Relaxed structures: Rb4HCl3

In Rb4HCl3, one Cl atom in 12 (site 1 of 2) was replaced by F or Se. All runs used one cell of 32 atoms, in which the atoms and the lattice relaxed.

F substituting for Cl (site 1 of 2) in Rb4HCl3 (P4/mmm), 1 in 12, relaxed in PBEsol (GPAW):
{"group": "I4mm", "cell": {"a": 9.067, "c": 25.395}, "sites": [["Cl", "2a", 0, 0, 0.3706], ["Cl", "2a", 0, 0, 0.6266], ["Cl", "2a", 0, 0, 0.8765], ["Cl", "4b", 0, 0.5, 0.1257], ["Cl", "4b", 0, 0.5, 0.3734], ["Cl", "8c", 0.2486, 0.2486, 0.0009], ["F", "2a", 0, 0, 0.13], ["H", "8c", 0.2476, 0.2476, 0.2483], ["Rb", "2a", 0, 0, 0.0109], ["Rb", "2a", 0, 0, 0.2415], ["Rb", "2a", 0, 0, 0.5007], ["Rb", "2a", 0, 0, 0.7497], ["Rb", "4b", 0, 0.5, 0.2498], ["Rb", "4b", 0, 0.5, 0.4993], ["Rb", "8c", 0.2376, 0.2376, 0.1303], ["Rb", "8c", 0.25, 0.25, 0.8698]]}

Se substituting for Cl (site 1 of 2) in Rb4HCl3 (P4/mmm), 1 in 12, spin-polarized, relaxed in PBEsol (GPAW):
{"group": "I4mm", "cell": {"a": 9.189, "c": 25.892}, "sites": [["Cl", "2a", 0, 0, 0.3755], ["Cl", "2a", 0, 0, 0.6269], ["Cl", "2a", 0, 0, 0.873], ["Cl", "4b", 0, 0.5, 0.126], ["Cl", "4b", 0, 0.5, 0.3721], ["Cl", "8c", 0.2486, 0.2486, 0.4982], ["H", "8c", 0.2452, 0.2452, 0.7521], ["Rb", "2a", 0, 0, 0.2541], ["Rb", "2a", 0, 0, 0.5005], ["Rb", "2a", 0, 0, 0.7502], ["Rb", "2a", 0, 0, 0.9998], ["Rb", "4b", 0, 0.5, 0.2487], ["Rb", "4b", 0, 0.5, 0.4999], ["Rb", "8c", 0.2474, 0.2474, 0.6271], ["Rb", "8c", 0.2495, 0.2495, 0.8719], ["Se", "2a", 0, 0, 0.1294]]}
